Relaxed structures: amorphous Ge31S36Te33

A learned potential made each cell by melting and quenching, and DFT then relaxed it at 0 K.

A cell of the glass, with its volume free (Ge31S36Te33), relaxed in r2SCAN+rVV10:
100
Lattice="14.5352 0 0 0 14.5352 0 0 0 14.5352" pbc="T T T"
Te 2.166 2.641 0.283
Te 1.213 7.026 0.268
S 8.673 6.402 0.443
Te 7.036 1.859 0.65
S 5.942 8.735 0.701
S 13.104 1.05 0.779
Te 4.923 14.354 0.844
Ge 12.121 4.626 1.22
S 9.879 14.149 1.178
Te 2.923 5.153 1.292
S 10.266 3.415 1.62
Te 12.027 7.197 1.592
Ge 7.731 9.721 1.72
Ge 11.141 1.321 1.785
Te 14.236 11.014 1.988
S 7.421 11.916 2.099
Te 3.131 1.165 2.429
Te 6.077 3.625 2.373
S 13.825 4.045 2.543
Te 3.572 10.692 2.715
Ge 5.386 12.51 2.888
Te 0.288 13.45 3.336
Te 8.725 8.385 3.634
Te 11.232 11.218 3.861
Te 11.175 1.15 4.39
Ge 13.114 2.992 4.386
S 1.201 6.663 4.432
Te 7.052 2.296 4.672
Ge 12.59 13.322 4.656
S 3.684 4.232 4.906
S 5.057 13.327 4.884
Te 0.756 1.8 4.964
Ge 3.562 6.575 4.968
S 8.848 13.69 5.491
S 11.917 4.449 5.624
Te 7.388 9.959 5.634
Ge 9.427 11.555 5.705
S 1.323 10.098 5.79
Ge 5.509 3.84 6.105
Te 6.753 6.191 6.22
Ge 0.925 7.918 6.212
Ge 6.738 14.152 6.401
Te 13.083 7.772 7.245
Te 13.139 13.366 7.216
Ge 13.136 5.189 7.342
S 10.473 10.99 7.619
Ge 0.444 0.995 7.683
Te 1.017 4.268 7.665
Te 2.907 6.952 7.737
Ge 2.397 10.594 7.706
S 2.727 12.791 7.835
S 4.499 2.814 7.881
Te 4.568 9.213 7.853
Te 6.638 11.827 8
Te 12.367 1.371 8.156
Te 8.395 3.026 8.472
Ge 7.645 5.528 8.52
S 9.287 7.006 9.046
Ge 9.043 11.94 9.046
S 0.886 9.861 9.169
Ge 6.055 2.203 9.38
S 9.764 13.993 9.39
S 6.255 0.038 9.743
Te 12.215 4.275 9.652
S 5.864 5.915 9.818
Ge 2.221 13.251 9.998
Ge 0.232 4.886 10.149
Te 2.7 1.145 10.303
S 0.008 12.875 10.289
Ge 8.306 0.579 10.806
S 9.39 10.58 10.78
S 14.523 6.989 10.912
Ge 1.997 9.914 11.101
Ge 9.133 6.852 11.265
S 3.338 11.694 11.264
S 3.372 8.191 11.479
S 5.694 2.768 11.551
Ge 6.476 4.81 11.65
Te 2.189 4.212 11.752
S 14.033 1.626 11.908
S 8.701 4.759 11.879
S 7.493 8.236 11.988
S 11.074 7.404 12.21
Ge 14.071 13.937 12.193
Ge 1.795 6.748 12.26
Ge 7.825 11.051 12.412
Te 11.926 12.541 12.545
Te 14.482 9.889 12.737
S 10.424 1.791 12.772
S 8.155 13.555 12.776
Ge 12.539 2.164 13.456
S 5.451 5.627 13.471
Ge 10.193 14.207 13.472
S 12.765 4.377 13.626
S 1.129 13.723 13.739
Ge 6.916 7.245 13.906
Ge 10.306 7.756 14.29
Ge 1.047 11.574 14.404
Te 9.666 10.312 14.521
Te 3.555 10.906 14.52

A cell of the glass, with its volume free (Ge31S36Te33), relaxed in r2SCAN+rVV10:
100
Lattice="14.5081 0 0 0 14.5081 0 0 0 14.5081" pbc="T T T"
Ge 4.79 0.304 0.14
Te 8.463 0.521 0.57
S 9.77 7.752 0.929
S 0.483 3.729 1.211
Te 6.584 2.998 1.29
Ge 11.208 9.434 1.325
Te 0.523 14.168 1.313
S 0.704 10.423 1.429
Ge 2.689 3.458 1.555
Ge 2.651 9.361 1.688
Te 6.532 13.316 1.718
S 6.122 7.243 1.885
S 10.036 11.162 2.095
Ge 10.039 3.691 2.301
Te 3.073 1.027 2.434
S 2.302 7.34 2.512
S 11.223 1.833 2.778
S 11.661 5.152 2.809
Ge 10.615 7.088 2.915
S 12.358 8.527 2.998
Ge 4.335 6.757 3.177
S 3.579 10.691 3.245
Te 7.803 3.67 3.648
Te 3.713 4.295 3.779
S 12.883 12.501 4.01
Ge 10.818 11.698 4.123
S 9.532 13.442 4.546
Te 5.938 14.34 4.504
S 7.242 10.605 4.604
Te 0.662 0.842 4.722
Te 8.819 6.972 4.785
Ge 11.319 1.806 5.014
S 4.999 7.837 5.062
Ge 3.468 9.457 5.119
Ge 12.782 14.354 5.305
Ge 7.655 12.607 5.484
S 1.456 8.631 5.696
Ge 8.766 9.379 5.698
S 10.777 10.314 5.88
Te 12.658 3.823 6.015
Te 8.991 1.747 6.228
S 4.149 10.785 6.77
S 0.494 11.924 7.007
Ge 3.224 14.006 6.999
Te 4.799 3.517 7.236
Te 1.244 1.413 7.4
Te 5.571 0.854 7.493
S 12.327 13.969 7.455
Ge 2.058 7.799 7.686
S 7.962 8.798 7.716
Te 7.234 4.798 7.797
S 7.829 12.623 7.752
Ge 2.338 11.279 8.068
Te 4.468 6.853 8.151
Ge 14.404 13.717 8.296
Ge 11.769 3.597 8.43
Te 0.759 5.669 8.357
Ge 9.932 2.013 8.628
Ge 7.625 10.665 8.922
Te 10.846 5.932 8.959
S 3.077 13.003 9.201
S 1.859 9.459 9.32
S 13.381 2.74 9.773
Te 7.926 3.188 9.899
Ge 2.872 5.725 9.911
S 10.403 0.504 10.235
Te 5.386 10.161 10.189
S 9.284 10.865 10.422
Ge 14.003 9.836 10.486
S 3.58 3.734 10.668
Ge 12.487 1.044 10.907
Te 7.845 7.324 10.892
Te 14.077 13.468 10.939
S 13.475 7.641 11.001
Ge 9.661 5.174 11.266
Te 7.433 13.544 11.383
S 2.685 7.154 11.646
S 0.356 4.564 12.135
Ge 0.568 6.782 12.241
Ge 9.341 9.3 12.164
Te 6.042 1.156 12.262
Ge 5.776 11.67 12.306
S 0.822 10.416 12.357
Ge 2.392 3.74 12.568
Te 6.108 6.2 12.696
S 1.884 1.599 12.919
Te 3.681 12.655 13.449
Te 9.796 13.217 13.417
Te 11.882 4.664 13.481
Te 12.25 1.729 13.585
S 12.215 9.964 13.924
Te 7.35 10.193 13.966
Te 12.844 13.342 14.01
Ge 14.393 9.458 14.096
S 3.727 4.392 14.25
S 3.633 9.094 14.195
Te 9.251 3.966 14.315
S 0.222 7.284 14.377
Ge 5.655 8.147 14.402
Ge 0.274 1.862 14.489

A cell of the glass, with its volume free (Ge31S36Te33), relaxed in r2SCAN+rVV10:
100
Lattice="14.5551 0 0 0 14.5551 0 0 0 14.5551" pbc="T T T"
Ge 4.211 1.563 0.035
Te 8.075 11.635 0.055
Ge 3.988 3.996 0.671
S 10.897 14.514 0.671
Te 5.314 13.803 0.763
Te 10.641 8.207 0.892
Te 5.23 10.037 1.141
S 14.185 10.29 1.094
Ge 11.958 10.478 1.074
Te 11.838 4.881 1.219
S 7.282 2.415 1.56
Ge 9.656 12.895 1.645
Ge 1.489 14.392 1.759
Te 12.902 2.468 2.02
Ge 0.835 3.278 2.036
S 2.405 12.38 2.263
S 13.953 13.83 2.352
Ge 6.85 0.44 2.52
Te 13.582 6.717 2.474
S 7.756 6.406 2.675
Ge 0.284 11.784 2.671
S 11.191 11.682 2.789
S 2.234 1.687 2.863
Te 3.302 8.803 2.882
Te 4.366 4.903 3.03
Ge 9.081 8.169 3.031
S 7.856 10.042 3.324
S 8.648 13.944 3.343
Ge 6.416 3.346 3.436
Te 0.626 5.06 3.959
Te 10.526 4.054 4.391
Ge 8.066 4.929 4.385
Te 5.47 1.159 4.567
Te 14.259 10.585 4.868
S 10.091 8.181 4.992
Ge 4.432 9.701 5.05
Te 5.511 12.047 4.991
Te 13.898 2.259 5.254
Ge 8.817 10.054 5.365
S 2.077 13.708 5.643
S 5.82 8.096 5.969
Te 10.31 12.084 6.039
Te 12.791 14.432 6.202
Ge 0.221 12.722 6.34
Te 6.804 5.085 6.701
S 13.508 5.979 6.782
Te 2.489 9.812 6.855
Te 7.918 2.55 7.03
Te 1.42 2.786 7.018
Ge 3.607 12.512 6.986
Te 10.551 3.297 7.06
Ge 7.211 9.412 7.155
S 11.841 9.219 7.43
Te 2.749 6.269 7.974
Ge 0.539 4.965 8.057
Ge 12.706 7.386 8.315
S 8.465 8.03 8.448
S 6.084 10.818 8.535
Te 9.425 11.961 8.625
Ge 0.251 0.334 8.667
Te 4.692 0.264 8.682
Te 0.38 11.985 8.833
Ge 10.131 9.472 8.897
Ge 4.189 9.693 9.047
S 11.232 6.077 9.363
Te 7.297 0.509 9.632
S 12.678 0.64 9.603
S 14.277 8.274 9.604
S 14.457 4.577 10.172
Te 5.426 7.629 10.233
S 10.279 3.082 10.363
Ge 3.289 6.198 10.475
S 6.975 4.364 10.716
S 1.274 1.068 10.754
Te 2.961 11.186 10.925
S 3.497 4.019 10.964
S 10.796 9.292 11.023
Ge 14.52 6.626 11.059
Ge 4.072 13.797 11.194
Ge 11.132 7.1 11.312
Te 6.714 12.86 11.378
Ge 13.78 0.782 11.492
Ge 8.955 4.222 11.766
S 10.283 14.249 11.838
S 1.918 7.149 12.001
Ge 10.752 1.88 12.191
Ge 5.361 3.864 12.155
S 9.342 6.339 12.408
S 12.929 6.754 12.63
S 5.423 1.697 12.651
S 13.767 13.451 12.75
S 12.824 2.298 12.874
Te 4.705 9.62 13.068
Ge 11.667 13.403 13.441
S 9.261 2.882 13.537
S 11.393 11.196 13.58
Ge 7.596 14.144 13.597
Te 1.935 0.468 13.852
S 5.463 5.15 13.955
Te 1.572 4.523 14.445

A cell of the glass, with its volume free (Ge31S36Te33), relaxed in r2SCAN+rVV10:
100
Lattice="14.5955 0 0 0 14.5955 0 0 0 14.5955" pbc="T T T"
Te 0.323 2.955 0.27
Ge 8.606 2.479 0.469
Ge 6.831 7.051 0.612
Te 10.576 4.139 0.734
Te 8.513 9.247 0.675
Te 4.96 11.328 0.75
Te 13.326 8.473 0.91
Ge 3.989 8.978 1.248
S 4.688 4.155 1.294
Te 11.195 11.748 1.41
Ge 0.426 6.481 1.5
Te 0.468 10.785 1.506
S 8.064 5.63 2.003
S 5.344 7.54 2.25
S 7.488 2.106 2.398
Te 13.148 13.489 2.423
Te 14.156 4.252 2.532
Ge 6.526 4.106 2.587
Ge 2.144 9.273 2.811
Te 2.996 2.003 2.896
Te 2.637 12.72 2.872
Te 11.766 1.199 2.976
Te 8.444 12.976 3.099
Ge 8.485 10.372 3.184
Te 10.987 9.69 3.325
S 1.414 7.249 3.374
Ge 11.537 5.552 3.95
Te 1.357 0.227 4.253
S 5.807 4.577 4.636
S 7.098 9.295 4.554
S 9.891 7.174 4.653
Te 2.962 10.743 4.786
Te 6.276 13.37 4.777
Ge 4.084 3.141 4.98
S 10.676 3.779 5.263
Ge 11.845 0.445 5.455
S 2.241 4.266 5.643
S 13.457 5.708 5.831
Te 11.97 12.493 5.82
S 3.316 7.764 6.246
S 4.768 1.654 6.499
Te 13.922 1.7 6.536
S 9.944 0.87 6.595
Ge 12.411 3.809 6.633
S 14.338 9.079 6.564
Ge 7.696 9.984 6.634
Ge 10.507 7.785 6.65
Ge 7.491 12.442 6.863
Ge 2.98 5.719 7.141
Ge 9.858 13.288 7.124
Ge 12.866 7.503 7.153
S 9.923 9.861 7.167
Ge 1.612 8.353 7.584
S 6.607 8.532 7.906
S 9.472 6.354 8.085
S 4.807 4.997 8.175
S 2.062 13.46 8.226
Ge 4.48 2.774 8.42
S 1.364 6.36 8.581
S 2.628 10.012 8.684
S 6.477 12.864 8.774
S 2.339 2.508 9.123
Te 12.104 3.588 9.169
Te 8.615 2.792 9.259
S 12.815 7.356 9.362
S 13.697 11.617 9.375
Ge 1.334 11.686 9.431
Ge 8.256 8.244 9.557
Ge 11.086 5.924 9.656
Te 10.219 12.865 9.738
Ge 2.217 0.413 9.841
Ge 7.84 11.393 10.006
Te 6.158 1.873 10.138
Te 7.222 5.94 10.659
Te 9.525 0.827 10.914
S 0.319 0.489 11.006
S 3.994 14.348 11.072
Ge 13.311 10.853 11.464
S 2.038 11.743 11.546
S 0.137 9.185 11.877
Te 9.977 5.847 12.001
Te 11.083 9.643 11.963
S 6.228 8.971 12.077
Te 7.49 12.56 12.421
Ge 0.757 13.372 12.372
Te 12.85 5.572 12.673
Ge 5.628 6.814 12.785
S 3.515 2.869 12.854
Ge 13.026 8.103 12.85
S 13.407 12.528 12.999
Ge 3.556 0.629 13.077
S 7.257 3.442 13.484
Te 2.93 8.296 13.612
Ge 6.716 10.448 13.649
Te 1.854 5.703 14.072
S 1.866 14.188 14.134
Te 12.15 2.03 14.213
Ge 5.28 2.759 14.234
Te 9.617 0.29 14.298
S 5.249 0.531 14.531

A cell of the glass, with its volume free (Ge31S36Te33), relaxed in r2SCAN+rVV10:
100
Lattice="14.4768 0 0 0 14.4768 0 0 0 14.4768" pbc="T T T"
Ge 14.4 9.621 0.091
S 9.277 2.837 0.204
Ge 4.558 0.465 0.547
Te 6.183 7.717 0.494
Ge 2.778 12.236 0.52
Ge 11.374 3.52 0.692
Ge 8.14 4.683 0.732
Te 11.879 6.07 0.663
Te 2.007 7.849 1.237
S 0.771 2.716 1.547
S 2.678 14.257 1.542
S 12.733 14.14 1.628
S 6.269 0.528 1.977
Te 3.457 10.22 2.054
Te 5.991 4.603 2.24
Te 12.867 9.543 2.228
Te 8.211 8.674 2.273
Ge 13.596 1.581 2.47
Te 9.599 6.025 2.455
Te 6.741 11.397 2.531
S 11.778 2.849 2.823
S 9.296 0.332 3.093
Ge 5.784 2.278 3.29
Ge 0.17 8.003 3.291
Te 3.86 6.94 3.398
Ge 11.347 13.954 3.378
S 10.688 11.816 3.556
Ge 8.651 12.751 3.721
S 3.598 2.557 3.792
Te 13.931 5.652 4.1
Te 0.957 12.712 4.405
Ge 14.263 0.535 4.581
Te 11.407 7.612 4.964
Te 1.134 9.366 5.247
S 12.153 0.265 5.327
Te 7.25 2.148 5.442
Te 9.427 9.524 5.449
Te 7.005 8.22 5.535
Te 4.163 13.492 5.525
Ge 3.319 1.46 5.717
Te 2.811 7.278 5.948
S 8.1 12.646 5.92
Ge 6.556 14.237 6.26
Te 0.892 1.992 6.432
Ge 0.233 5.502 6.757
Te 11.956 4.268 6.878
S 12.998 11.303 6.858
Ge 0.404 12.734 7.141
Te 4.626 3.169 7.402
Te 8.293 5.283 7.461
Ge 11.508 6.926 7.57
S 13.867 7.477 7.788
S 1.92 10.945 7.764
S 9.59 1.643 8.042
Ge 6.747 8.586 8.072
S 5.304 10.302 8.216
S 6.703 14.216 8.525
Ge 12.395 11.651 8.912
S 10.443 12.785 8.882
S 8.67 9.281 8.975
Te 2.352 3.821 9.14
Te 6.202 6.229 9.125
Ge 8.903 3.431 9.192
Ge 5.797 1.611 9.279
Ge 12.313 3.601 9.378
Ge 10.634 0.387 9.619
Te 13.077 1.138 9.604
Te 3.049 7.515 9.646
S 11.723 9.683 9.736
Ge 1.202 10.758 9.833
Ge 13.154 6.916 10.017
Ge 4.379 9.721 10.138
S 14.026 4.705 10.278
S 14.109 12.341 10.262
S 7.108 2.954 10.498
S 4.317 0.666 10.637
S 10.487 4.062 10.653
Ge 7.971 9.955 10.983
S 3.065 11.28 11.055
S 7.771 12.178 11.088
S 3.603 4.247 11.16
Te 0.852 8.376 11.156
S 9.64 0.679 11.624
S 5.964 9.167 11.667
Ge 11.362 10.139 11.905
Ge 3.515 2.206 12.083
Te 1.122 1.356 12.33
S 11.504 12.287 12.412
Ge 9.394 13.074 12.366
S 9.419 9.213 12.538
S 12.895 8.866 12.933
Te 7.407 6.076 13.145
Te 4.835 12.923 13.418
S 12.489 2.41 13.59
Te 0.296 5.727 13.668
Te 0.516 12.066 13.777
Ge 0.099 3.162 13.928
S 4.66 2.464 13.995
Ge 7.193 11.449 14.259
S 8.639 13.25 14.429

A cell of the glass, with its volume free (Ge31S36Te33), relaxed in r2SCAN+rVV10:
100
Lattice="14.572 0 0 0 14.572 0 0 0 14.572" pbc="T T T"
Ge 5.48 13.799 0.204
Te 9.828 1.454 0.269
S 11.331 12.387 0.433
S 11.731 8.358 0.462
Te 14.215 0.835 0.568
Te 7.356 12.042 0.643
S 3.642 6.064 0.69
S 0.414 4.446 0.819
Ge 5.394 2.786 1.144
Ge 10.795 6.44 1.138
S 3.215 2.434 1.347
Te 3.203 13.171 1.434
S 6.419 0.839 1.451
Ge 8.18 8.436 1.647
Ge 2.434 4.498 1.75
S 0.722 8.154 1.746
Te 11.897 1.371 2.003
Ge 13.144 7.855 2.15
S 9.505 10.146 2.277
S 8.99 6.531 2.422
S 12.419 5.752 2.476
S 6.337 4.08 2.692
Te 6.237 8.791 3.332
S 1.029 11.597 3.415
S 14.495 2.951 3.451
Ge 3.341 11.133 3.53
Ge 0.58 9.447 3.614
S 2.687 5.269 3.812
S 12.944 9.195 3.924
Ge 8.141 10.428 4.054
S 7.332 12.498 4.275
Te 1.244 0.46 4.478
Te 10.664 3.507 4.531
S 4.002 1.941 4.65
Ge 6 3.005 4.636
Ge 0.996 4.177 4.826
S 7.245 1.157 4.955
Te 13.212 14.333 5.093
S 4.09 12.394 5.347
S 14.058 5.759 5.444
Te 2.249 8.644 5.465
S 10.241 14.23 5.544
Ge 9.267 1.676 5.679
Te 9.771 10.414 6.056
Ge 8.64 12.732 6.083
Ge 2.318 13.437 6.193
Te 6.167 4.959 6.348
Ge 3.438 2.149 6.8
Ge 0.604 7.143 6.784
S 1.57 3.418 6.894
Ge 10.502 4.206 7.031
Te 5.385 9.883 7.176
S 0.954 12.022 7.308
Te 9.517 6.581 7.442
Ge 13.702 13.338 7.42
Te 13.349 8.865 7.598
S 9.322 2.45 7.798
S 3.166 0.208 7.856
S 11.882 12.221 8.077
Te 5.381 3.149 8.248
Te 7.489 13.426 8.308
Te 12.855 4.461 8.406
Ge 11.838 6.976 8.557
Te 6.122 7.611 8.587
Te 1.911 6.084 8.749
S 13.911 0.456 8.887
Ge 6.847 11.014 9.015
Te 2.195 8.747 9.693
Te 8.453 8.99 9.71
Ge 12.513 10.786 9.757
Te 3.331 11.818 9.974
S 14.475 11.672 10.574
Ge 14.145 13.853 10.76
Ge 11.906 4.555 10.91
Te 7.878 5.188 10.946
Te 9.681 3.153 11.185
Te 11.6 7.235 11.28
Te 5.561 10.924 11.279
Te 10.293 10.997 11.338
Te 8.937 13.372 11.711
S 1.251 0.335 11.813
S 4.557 6.641 11.943
Ge 2.83 13.344 12.019
S 12.344 14.108 12.036
Ge 2.662 7.903 12.093
Te 4.838 0.317 12.522
Te 13.408 3.205 12.518
S 2.617 3.687 12.48
S 0.68 6.917 12.586
Ge 9.244 6.573 12.66
Ge 0.821 4.776 13.218
Ge 4.178 4.993 13.398
Te 7.948 8.616 13.596
S 6.006 3.739 13.753
Ge 2.108 11.903 13.918
S 10.267 5.094 14.006
Te 3.396 9.642 13.959
Ge 13.129 13.339 14.017
S 14.478 11.499 14.124
Ge 9.473 13.469 14.279
